Relaxed structures from a DFT study of a Si vacancy near the interface of SiO2 on Si0.75Ge0.25(001) strained to Si

They can include metastable forms and reference structures, such as a clean host or a free molecule. Learned potentials proposed many of the starting structures, and made any amorphous part.

A periodic cell (Ge20H6O69Si112, charge -2), relaxed in HSE06:
207
Lattice="10.8886 0 0 0 10.8886 0 0.5327 0.1803 30.2467" pbc="T T T"
O 2.285 8.708 -0.001
O 8.407 2.607 0.255
H 2.086 2.842 0.463
Si 3.671 9.44 0.582
Si 4.479 4.043 0.734
Si 7.454 1.365 0.798
Si 1.413 1.588 0.831
Si 9.379 3.813 0.872
Si 7.412 7.499 0.94
Si 2.744 5.342 1.752
Si 5.331 8.153 1.835
Si 8.173 5.511 1.962
Si 10.438 8.746 1.994
Si 2.765 0.132 2.064
Si 5.817 2.633 2.093
Si 8.588 10.537 2.081
Si 10.831 2.644 2.253
Si 4.051 6.707 3.199
Si 9.607 6.868 3.238
Si 6.796 9.47 3.224
Si 1.532 4.05 3.309
Si 1.367 9.582 3.337
Si 4.234 1.42 3.38
Si 6.976 4.128 3.452
Si 9.507 1.275 3.55
Ge 0.125 5.47 4.646
Si 2.798 8.162 4.603
Si 8.192 8.15 4.638
Si 2.846 2.754 4.745
Ge 5.458 5.471 4.709
Ge 5.557 10.87 4.735
Si 8.277 2.772 4.84
Ge 0.088 10.875 4.869
Si 9.676 4.11 6.14
Ge 1.482 6.846 6.107
Ge 6.899 6.818 6.134
Si 4.137 9.482 6.072
Si 9.531 9.469 6.122
Ge 1.511 1.393 6.191
Ge 6.888 1.4 6.186
Si 4.155 4.096 6.155
Si 5.504 2.761 7.54
Si 10.995 2.757 7.543
Si 8.286 5.429 7.5
Si 2.824 5.462 7.523
Si 5.503 8.189 7.499
Si 10.936 8.162 7.488
Si 2.841 10.838 7.511
Si 8.26 10.873 7.529
Si 1.441 9.498 8.848
Si 4.151 1.374 8.854
Si 9.609 1.377 8.879
Si 1.487 4.083 8.888
Si 6.927 4.078 8.872
Si 4.166 6.836 8.888
Si 9.611 6.8 8.863
Si 6.878 9.527 8.872
Si 2.852 2.737 10.25
Si 8.258 8.164 10.2
Si 8.27 2.74 10.267
Ge 5.545 5.438 10.256
Ge 10.97 5.417 10.255
Si 2.807 8.197 10.253
Ge 5.498 10.911 10.253
Ge 10.969 10.861 10.255
Si 9.569 9.476 11.617
Ge 1.501 1.367 11.654
Ge 6.869 1.411 11.69
Si 4.196 4.064 11.666
Si 9.622 4.063 11.676
Ge 1.483 6.794 11.667
Ge 6.941 6.829 11.675
Si 4.126 9.568 11.655
Si 11.004 2.717 13.016
Si 2.889 5.426 13.043
Si 10.904 8.114 12.993
Si 5.517 8.237 12.968
Si 8.207 10.818 12.974
Si 5.507 2.781 13.14
Si 8.302 5.426 13.07
Si 2.827 10.902 13.112
Si 9.591 1.289 14.237
Si 4.237 6.887 14.347
Si 1.389 9.441 14.305
Si 1.524 4.05 14.37
Si 6.843 9.521 14.401
Si 4.152 1.415 14.535
Si 6.948 4.131 14.479
Si 9.609 6.798 14.47
Si 10.863 10.75 15.583
Si 8.343 2.645 15.674
Si 2.777 8.156 15.678
Ge 11.061 5.404 15.774
Ge 5.743 5.742 15.817
Si 8.219 8.201 15.78
Si 2.988 2.972 15.905
Ge 5.549 10.913 15.881
O 1.018 0.835 16.387
Si 10.045 3.614 16.947
Si 4.174 4.598 17.04
Si 7.27 1.16 17.127
Si 1.784 6.563 17.082
Si 3.936 9.601 17.079
Si 9.365 9.738 17.054
O 2.288 2.633 17.409
Si 0.784 2.02 17.458
Ge 6.903 7.168 17.496
O 2.995 5.597 17.618
O 8.338 10.9 17.625
H 3.011 10.52 17.795
O 4.987 3.97 18.307
H 9.605 4.002 18.299
O 6.776 2.013 18.432
O 1.065 7.198 18.398
O 9.955 8.948 18.372
Si 5.311 8.56 18.606
O 0.341 1.328 18.849
Si 6.277 3.405 19.084
Si 10.599 7.664 19.127
O 7.505 4.471 19.15
O 9.559 6.41 19.175
Si 7.981 6.02 19.382
O 5.904 9.849 19.458
O 4.734 7.536 19.763
Si 10.911 1.259 20.419
O 5.779 3.123 20.578
O 11.024 8.139 20.612
O 9.312 1.178 20.727
O 4.628 0.791 21.013
O 7.756 6.305 20.98
Si 5.614 10.407 20.952
O 0.67 10.767 20.983
O 0.639 2.584 21.078
O 3.228 2.951 21.331
Si 4.562 7.665 21.371
Si 4.702 2.34 21.481
Si 10.895 9.415 21.588
O 7.015 10.891 21.568
O 3.056 7.218 21.737
Si 8.573 0.234 21.831
O 1.575 4.948 21.785
O 4.899 9.203 21.776
O 9.311 9.684 21.808
Si 1.775 3.33 21.939
O 5.547 6.699 22.191
Si 7.032 6.123 22.427
Si 2.38 6.062 22.642
O 6.976 4.57 22.894
O 5.266 2.498 22.986
O 0.72 9.117 22.99
O 8.761 0.914 23.267
O 1.571 2.804 23.446
O 3.528 5.225 23.407
O 7.724 6.99 23.605
Si 6.233 3.477 23.846
O 1.471 6.748 23.77
H 1.943 3.266 24.202
Si 0.67 8.073 24.221
O 10.066 7.603 24.504
O 7.272 2.548 24.648
Si 8.187 1.219 24.739
O 5.342 4.264 24.934
Si 3.981 5.12 24.953
Si 8.598 7.179 24.965
O 7.327 10.82 25.237
H 3.28 10.306 25.312
O 4.224 6.591 25.533
O 1.289 8.769 25.521
O 9.471 1.526 25.658
O 2.758 4.357 25.682
O 8.621 5.749 25.73
O 8.082 8.381 25.931
O 5.593 8.799 25.927
Si 6.997 9.56 26.215
Si 2.446 9.609 26.297
O 0.772 2.924 26.521
Si 4.655 7.683 26.649
Si 10.208 2.282 26.884
Si 2.066 3.755 27.025
O 3.339 8.505 27.113
O 9.256 3.553 27.244
Si 8.915 5.147 27.22
O 1.797 10.728 27.258
O 3.14 2.754 27.681
O 5.313 4.201 27.683
O 6.923 10.162 27.712
O 10.169 5.993 27.782
O 5.397 6.868 27.833
O 5.424 1.473 27.931
O 10.468 1.107 27.979
O 1.685 4.972 28.011
O 7.598 5.404 28.095
Si 4.638 2.847 28.293
Si 6.024 5.474 28.421
Si 0.828 0.188 28.52
Si 6.137 0.252 28.76
Si 11.371 5.703 28.841
O 11.338 9.635 29.148
O 0.993 7.09 29.466
O 5.003 10.29 29.536
O 1.553 1.062 29.642
O 7.236 0.889 29.741
H 7.856 7.477 29.702
O 4.606 3.035 29.88
O 10.802 4.631 29.891
O 5.784 5.336 30.003
Si 1.197 8.559 30.162

A periodic cell (Ge40H12O138Si225, charge +2), relaxed in HSE06:
415
Lattice="10.8886 10.8886 0 -10.8886 10.8886 0 0.5327 0.1803 30.2467" pbc="T T T"
O 0.495 10.582 0.112
O -8.002 8.144 0.178
O -2.546 13.594 0.265
O -2.488 2.92 0.389
Si 1.809 7.305 0.391
Si -6.861 9.237 0.642
Si 4.162 9.344 0.61
Si 4.428 15.041 0.643
Si -6.526 15.075 0.6
Si 1.696 17.97 0.606
Si 1.362 12.005 0.7
Si -9.53 12.062 0.665
Si -1.707 20.002 0.719
Si -1.834 9.125 0.808
Si -3.668 12.491 0.751
Si 7.363 12.575 0.76
Si -1.41 14.651 0.826
Si -3.371 18.249 0.751
Si -1.308 3.875 1.029
Si -3.142 7.187 1.233
Si 0.429 9.022 1.318
Si 2.77 5.539 1.797
Si 2.838 16.3 1.871
Si 0.12 19.089 1.948
Si -5.23 8.077 1.982
Si 5.684 8.192 1.968
Si -8.006 10.847 1.975
Si 3.023 10.968 1.955
Si -5.252 13.703 2.02
Si 5.779 13.751 2.05
Si -2.53 16.396 1.967
Si -2.652 10.896 2.125
Si 8.341 10.881 2.053
Si 0.114 13.444 2.101
Si 0.182 2.53 2.155
Si -2.096 5.509 2.632
Si 4.212 6.805 3.216
Si 1.487 4.121 3.253
Si -9.398 9.524 3.344
Si 1.54 9.691 3.285
Si -6.709 12.328 3.286
Si 4.325 12.375 3.331
Si 1.526 14.924 3.295
Si 4.21 17.635 3.304
Si -4.106 9.585 3.393
Si 6.92 9.579 3.395
Si -3.906 15.056 3.363
Si -1.164 17.696 3.359
Si -3.802 4.138 3.531
Si -1.267 12.2 3.487
Si 9.662 12.163 3.502
Ge -0.2 5.409 4.441
Si 2.819 8.161 4.572
Si 2.846 2.809 4.69
Ge 5.523 5.468 4.713
Si -8.018 8.15 4.671
Si 2.893 13.642 4.709
Si -2.582 13.676 4.746
Ge 0.154 16.279 4.728
Si -2.56 19.079 4.7
Ge 0.129 10.866 4.804
Ge 5.516 10.886 4.767
Ge -5.44 10.97 4.812
Si 8.3 13.531 4.841
Ge 5.521 16.301 4.779
Ge 0.144 21.692 4.83
Si -2.854 8.409 4.965
Ge 1.317 6.827 5.909
Si -1.259 4.046 6.129
Si 4.169 4.108 6.119
Si -6.758 9.509 6.136
Si 4.108 9.49 6.083
Ge -9.379 12.301 6.125
Ge -3.953 17.743 6.114
Ge 1.536 17.69 6.129
Ge -3.997 6.789 6.207
Si -1.246 9.53 6.199
Ge 6.909 12.216 6.22
Ge -3.967 12.335 6.151
Ge 1.522 12.293 6.151
Si 4.182 14.945 6.184
Si -1.231 14.962 6.156
Si -1.259 20.356 6.188
Si 2.743 5.467 7.406
Si 0.11 2.741 7.528
Si -2.579 5.398 7.534
Si 0.087 8.139 7.505
Si 5.506 8.197 7.484
Si -8.06 10.892 7.525
Si -2.631 10.928 7.545
Si 2.839 10.86 7.512
Si 0.114 13.63 7.543
Si -5.365 13.681 7.528
Si -2.594 16.328 7.496
Si 0.118 19.026 7.524
Si -5.387 8.235 7.561
Si 8.296 10.837 7.566
Si 5.544 13.619 7.557
Si 2.864 16.32 7.555
Si 4.117 6.835 8.814
Si -6.709 12.285 8.846
Si 1.494 4.081 8.851
Si -1.256 6.789 8.872
Si -3.972 9.545 8.894
Si 1.467 9.5 8.853
Si 6.889 9.504 8.886
Si -1.257 12.281 8.907
Si 4.169 12.254 8.866
Si 9.62 12.265 8.891
Si -3.951 14.985 8.872
Si 1.503 14.951 8.897
Si 6.938 14.952 8.899
Si -1.25 17.678 8.866
Si 4.184 17.712 8.92
Si 1.472 20.4 8.869
Si 2.866 2.751 10.241
Ge 5.516 5.453 10.22
Si -2.605 8.159 10.218
Si -2.616 19.032 10.211
Ge 0.11 5.407 10.257
Si 2.826 8.192 10.252
Ge -5.374 10.933 10.262
Ge 0.094 10.853 10.263
Ge 5.516 10.901 10.262
Ge 10.984 10.865 10.268
Si -2.614 13.647 10.281
Si 2.867 13.613 10.266
Si 8.287 13.623 10.292
Ge 0.103 16.297 10.263
Ge 5.569 16.323 10.285
Si 2.833 19.096 10.275
Si -1.298 9.475 11.629
Si 9.582 9.473 11.617
Si -1.245 4.065 11.684
Si 4.204 4.076 11.658
Ge -3.925 6.829 11.692
Ge 1.5 6.793 11.67
Ge 6.932 6.818 11.664
Si -6.733 9.574 11.664
Si 4.144 9.559 11.659
Ge 1.516 12.244 11.665
Ge -9.367 12.262 11.65
Ge -4.005 12.315 11.703
Ge 6.874 12.297 11.704
Si 4.207 14.949 11.678
Si -1.248 14.956 11.688
Ge 1.499 17.679 11.675
Si 0.139 2.718 13.023
Si 0.036 8.113 13.005
Si -5.351 8.24 12.985
Si 5.529 8.231 12.979
Si -2.67 10.82 12.975
Si 8.217 10.812 12.974
Si 0.131 13.601 13.026
Si 0.034 19.007 12.997
Si -2.562 5.426 13.084
Si 2.906 5.427 13.054
Si -8.041 10.909 13.114
Si 2.844 10.892 13.12
Si -5.374 13.687 13.146
Si -2.586 16.314 13.069
Si 2.906 16.312 13.059
Si 5.515 13.671 13.159
Si -1.289 12.176 14.237
Si 9.603 12.173 14.224
Si 1.414 9.434 14.316
Si 1.42 20.326 14.305
Si 1.545 4.049 14.383
Si 4.252 6.883 14.361
Si -4.021 9.527 14.411
Si 6.863 9.517 14.404
Si 1.544 14.93 14.384
Si 4.254 17.775 14.359
Si -1.259 6.802 14.482
Si -6.724 12.314 14.539
Si 4.159 12.3 14.549
Si -3.929 15.025 14.49
Si 6.965 15.021 14.487
Si -1.27 17.691 14.464
Si -0.004 10.757 15.583
Si 10.891 10.759 15.571
Si 2.803 8.158 15.7
Si -2.526 13.538 15.677
Si 8.37 13.533 15.668
Si 2.81 19.056 15.699
Ge 0.196 5.409 15.785
Ge -5.128 5.747 15.833
Ge 5.763 5.752 15.839
Si -2.642 8.214 15.793
Si 8.246 8.211 15.787
Ge 0.19 16.3 15.77
Si 3.009 2.976 15.927
Ge -5.319 10.924 15.882
Ge 5.567 10.907 15.885
Si 2.996 13.85 15.94
O 1.056 0.896 16.289
O 1.043 11.779 16.313
Si -0.824 3.619 16.947
Si -0.828 14.518 16.947
Si 4.195 4.604 17.073
Si 1.801 6.572 17.104
Si -6.922 9.624 17.1
Si 3.959 9.607 17.099
Si -1.494 9.756 17.075
Si 9.4 9.754 17.064
Si -3.603 12.06 17.132
Si 7.289 12.053 17.118
Si 4.191 15.487 17.066
Si 1.799 17.461 17.09
Si 0.8 2.017 17.432
O 2.305 2.633 17.422
Si 0.782 12.906 17.449
O 2.29 13.518 17.437
Ge -3.963 7.182 17.503
Ge 6.933 7.182 17.508
O 3.011 5.603 17.63
O -2.536 10.912 17.618
O 8.36 10.91 17.609
O 3.006 16.489 17.615
H 3.022 10.543 17.776
H -7.865 10.557 17.773
H -1.276 4.006 18.294
O -5.883 14.868 18.336
H -1.281 14.913 18.291
O 5.009 14.874 18.33
O 1.084 7.221 18.408
O -0.914 8.965 18.386
O -4.098 12.916 18.427
O 6.795 12.918 18.405
O 1.08 18.1 18.397
O -0.912 19.846 18.373
Si -5.537 8.593 18.635
Si 5.342 8.573 18.631
O 0.319 1.245 18.764
O 0.272 12.14 18.779
O -3.353 4.482 19.136
Si -4.585 14.303 19.103
Si 6.31 14.301 19.088
O -3.357 15.369 19.142
Si -0.268 18.568 19.141
O -1.304 6.429 19.184
Si -0.268 7.686 19.151
O -1.307 17.314 19.186
Si -2.878 6.026 19.381
Si -2.879 16.91 19.395
O -4.915 9.863 19.487
O 5.939 9.867 19.463
O 4.785 7.542 19.787
O -6.126 7.564 19.773
Si 0.053 1.263 20.353
Si 0.032 12.155 20.374
O 0.152 8.171 20.633
O -5.055 14.017 20.604
O 5.841 13.994 20.585
O 0.154 19.053 20.621
O 9.353 12.104 20.716
O -1.543 12.103 20.792
O 0.709 2.619 20.899
O 0.684 13.52 20.896
O -3.128 6.318 20.97
Si -5.207 10.419 20.988
Si 5.657 10.425 20.963
O -10.178 10.794 20.957
O 0.71 10.8 20.966
O -6.204 11.683 21.031
O 4.649 11.68 21.022
O -3.118 17.187 20.99
O 3.267 13.868 21.247
O -7.607 13.848 21.331
Si -6.302 7.69 21.383
Si 4.607 7.681 21.396
Si -6.141 13.231 21.496
Si 4.721 13.236 21.459
Si 0.062 9.459 21.604
O -3.818 10.909 21.632
O 7.055 10.936 21.564
O 1.619 15.874 21.637
Si 0.044 20.345 21.583
O 1.625 4.98 21.652
O 3.065 18.176 21.739
Si 1.795 3.36 21.824
O 3.087 7.272 21.753
O -5.919 9.21 21.805
O 4.974 9.211 21.798
O 9.355 9.738 21.831
Si 8.613 11.173 21.827
Si 1.795 14.255 21.795
O -1.508 9.734 21.895
Si -2.264 11.162 21.908
O -5.341 6.687 22.197
O 5.571 6.696 22.228
Si -3.853 6.112 22.408
Si -3.831 16.998 22.437
Si 2.367 6.081 22.571
Si 2.352 16.981 22.556
O -3.896 4.559 22.874
O -3.883 15.45 22.923
O 0.813 9.161 22.995
O -5.59 13.383 23.013
O 5.225 13.421 22.987
O 0.767 20.053 22.985
O 1.478 2.858 23.324
O 8.78 11.876 23.265
O 1.526 13.733 23.296
O 3.494 5.241 23.372
O -2.091 11.844 23.362
O 3.491 16.162 23.362
O -3.155 6.956 23.603
O -3.115 17.841 23.623
O 1.383 6.709 23.682
O 1.351 17.596 23.655
Si 6.214 14.387 23.826
Si -4.645 14.375 23.872
H 1.986 14.139 24.034
H 1.889 3.295 24.072
Si 0.683 8.073 24.174
Si 0.689 18.97 24.171
O -0.845 7.745 24.486
O -0.824 18.646 24.557
Si 8.132 12.116 24.711
O 7.221 13.449 24.668
O -3.615 13.468 24.735
Si -2.754 12.099 24.803
Si 3.952 5.142 24.903
Si -2.282 7.223 24.934
O -5.565 15.191 24.928
O 5.343 15.228 24.904
Si 3.937 16.004 24.891
Si -2.261 18.099 24.969
O 7.26 10.8 25.126
O -3.689 10.819 25.183
O 4.172 6.619 25.509
O 1.352 8.652 25.515
O 2.753 15.089 25.539
O 1.435 19.551 25.461
O 2.731 4.358 25.639
O 4.075 17.44 25.601
O 9.346 12.371 25.749
O -2.138 5.832 25.769
O -2.118 16.688 25.781
O -2.908 8.377 25.896
O 7.979 8.354 25.931
O -1.559 12.269 25.906
O -5.429 8.827 25.951
O 5.491 8.904 26.028
H -8.012 10.64 26.112
Si -3.989 9.555 26.154
Si 6.96 9.592 26.165
H 2.764 10.64 26.21
O 0.775 2.738 26.387
O 0.805 13.525 26.444
Si 4.611 7.684 26.641
Si -8.707 9.462 26.64
Si -6.326 7.669 26.661
Si 2.144 9.403 26.692
Si 2.07 14.448 26.847
Si -0.709 2.269 26.872
Si 2.046 3.599 26.883
Si -0.669 13.087 26.973
Si -1.884 5.219 27.242
Si -1.869 16.059 27.249
O -1.508 3.636 27.261
O -7.619 8.42 27.282
O 3.277 8.376 27.257
O -1.453 14.477 27.299
O -7.728 13.517 27.525
O 7.059 10.292 27.637
O 3.176 13.531 27.577
O 5.452 6.834 27.745
O -3.952 10.18 27.66
O -5.535 15.033 27.663
O 5.343 15.083 27.698
O 1.096 20.846 27.741
O -5.458 6.876 27.789
O 1.653 15.658 27.819
O -0.646 6.051 27.913
O 1.089 9.815 27.885
O -0.668 16.92 27.946
O 1.614 4.68 27.996
O -5.524 12.333 28.038
O 5.435 12.407 28.013
O -0.496 1.212 28.096
O -3.237 5.438 28.1
O -3.236 16.232 28.086
Si -6.306 13.729 28.248
O -0.364 12.052 28.25
Si 4.606 13.761 28.281
Si -4.821 16.34 28.323
Si -4.825 5.499 28.354
Si -4.709 11.117 28.732
Si 6.334 11.253 28.71
Si 0.615 5.62 28.831
Si 11.036 10.762 28.763
Si 0.621 16.418 28.788
Si 0.119 10.629 28.861
O 1.506 6.87 29.368
O -1.108 9.747 29.442
O 9.922 9.749 29.382
O 1.436 17.604 29.52
O -5.711 10.168 29.58
O 5.372 10.322 29.617
O 7.407 12.048 29.62
H -3.162 18.207 29.572
O -3.631 11.832 29.697
H 2.197 12.812 29.652
O -6.525 14.089 29.818
H 2.43 2.278 29.918
O 4.366 14.064 29.868
O 0.066 15.349 29.857
O -5.108 16.29 29.926
O 5.787 16.299 29.957
O 0.021 4.82 30.09
O -9.915 11.173 30.091
H -2.66 6.668 30.172
O 3.649 8.402 30.236
